Relaxed crystal structures

Tl2In4O7 (P-3), relaxed in r2SCAN+rVV10:
{"group": "P-3", "cell": {"a": 5.586, "c": 7.555}, "sites": [["Tl", "2d", "1/3", "2/3", 0.4259], ["In", "2d", "1/3", "2/3", 0.9786], ["In", "2c", 0, 0, 0.2328], ["O", "1b", 0, 0, 0.5], ["O", "6g", 0.3474, -0.0172, 0.1595]]}

TlInO2 (Ima2), relaxed in r2SCAN+rVV10:
{"group": "Ima2", "cell": {"a": 6.06, "b": 8.534, "c": 5.593}, "sites": [["Tl", "4b", 0.25, 0.1248, 0], ["In", "4b", 0.25, 0.6291, 0.0301], ["O", "4a", 0, 0, 0.6843], ["O", "4b", 0.25, 0.6457, 0.6655]]}

BiInO3 (R-3), relaxed in r2SCAN+rVV10:
{"group": "R-3", "cell": {"a": 5.548, "c": 17.527}, "sites": [["Bi", "6c", 0, 0, 0.1206], ["In", "6c", 0, 0, 0.3381], ["O", "18f", 0.3479, 0.0086, 0.067]]}

AuInO2 (P63/mmc), relaxed in r2SCAN+rVV10:
{"group": "P6_3/mmc", "cell": {"a": 3.3, "c": 12.356}, "sites": [["In", "2a", 0, 0, 0], ["Au", "2c", "1/3", "2/3", 0.25], ["O", "4f", "1/3", "2/3", 0.0845]]}
